Relaxed structures from a DFT study of gaseous SiF3(OH); name: trifluoro(hydroxy)silane

They can include metastable forms and fragments. An ion may have rearranged or come apart. Learned potentials proposed many of the starting structures.

The neutral form of SiF3(OH) (3 F, 1 H, 1 O and 1 Si atoms, singlet), relaxed in ωB97X-D3(BJ):
6
pbc="F F F"
Si -0.019 -0.23 0.278
F -0.043 -1.611 -0.485
F -1.488 0.032 0.793
F 0.936 -0.357 1.519
O 0.529 0.968 -0.644
H 0.085 1.198 -1.462

The cation of SiF3(OH) (3 F, 1 H, 1 O and 1 Si atoms, charge +1, doublet), relaxed in ωB97X-D3(BJ):
6
pbc="F F F"
Si -0.008 -0.361 0.447
F 0.036 -1.633 -0.423
F -1.406 0.142 0.861
F 1.118 -0.166 1.473
O 0.473 0.835 -0.865
H -0.213 1.184 -1.494

The anion of SiF3(OH) (3 F, 1 H, 1 O and 1 Si atoms, charge -1, doublet), relaxed in ωB97X-D3(BJ):
6
pbc="F F F"
Si -0.052 -0.211 0.512
F -0.08 -1.673 -0.245
F -1.69 0.14 0.117
F 1.431 -0.475 1.265
O 0.564 0.929 -0.575
H -0.173 1.29 -1.073
